Relaxed structures from a DFT study of perovskite KTaO3; (001) film at +3% biaxial strain

They can include metastable forms, forms that only their symmetry keeps from distorting, and reference structures, such as a clean host or a free molecule. Many lattices were held, and may come from another functional. Learned potentials proposed many of the starting structures, and made any amorphous part.

A crystal, started in the perovskite structure (KTaO3), loosely relaxed in PBEsol while clamped as a (001) film:
{"group": "Pmc2_1", "cell": {"a": 3.93, "b": 4.106, "c": 8.213}, "sites": [["K", "2a", 0, 0.4963, 0.0088], ["O", "2a", 0, 0.0175, 0.7454], ["O", "2b", 0.5, 0, 0.4961], ["O", "2b", 0.5, 0.4851, 0.2516], ["Ta", "2b", 0.5, 0.0203, 0.2645]]}

A crystal, started in the perovskite structure (KTaO3), loosely relaxed in PBEsol while clamped as a (001) film:
{"group": "Pma2", "cell": {"a": 7.874, "b": 4.106, "c": 4.106}, "sites": [["K", "2b", 0, 0.5, 0.0111], ["O", "2a", 0, 0, 0.4832], ["O", "2c", 0.25, 0.5069, 0.4968], ["O", "2c", 0.25, 0.9996, 0.9849], ["Ta", "2c", 0.25, 0.9741, 0.5219]]}

A crystal, started in the perovskite structure (KTaO3), relaxed in PBEsol while clamped as a (001) film:
{"group": "Amm2", "cell": {"a": 3.931, "b": 5.807, "c": 5.807}, "sites": [["K", "2a", 0, 0, 0.9878], ["O", "2a", 0, 0, 0.5139], ["O", "4e", 0.5, 0.2444, 0.2572], ["Ta", "2b", 0.5, 0, 0.4763]]}

A crystal, started in the perovskite structure (KTaO3), relaxed in r2SCAN+rVV10 while clamped as a (001) film:
{"group": "Amm2", "cell": {"a": 3.927, "b": 5.8, "c": 5.8}, "sites": [["K", "2a", 0, 0, 0.9887], ["O", "2a", 0, 0, 0.5133], ["O", "4e", 0.5, 0.2445, 0.257], ["Ta", "2b", 0.5, 0, 0.4765]]}

A crystal, started in the perovskite structure (KTaO3), relaxed in LDA while clamped as a (001) film:
{"group": "Amm2", "cell": {"a": 3.901, "b": 5.764, "c": 5.764}, "sites": [["K", "2a", 0, 0, 0.9877], ["O", "2a", 0, 0, 0.5148], ["O", "4e", 0.5, 0.2454, 0.2559], ["Ta", "2b", 0.5, 0, 0.4783]]}
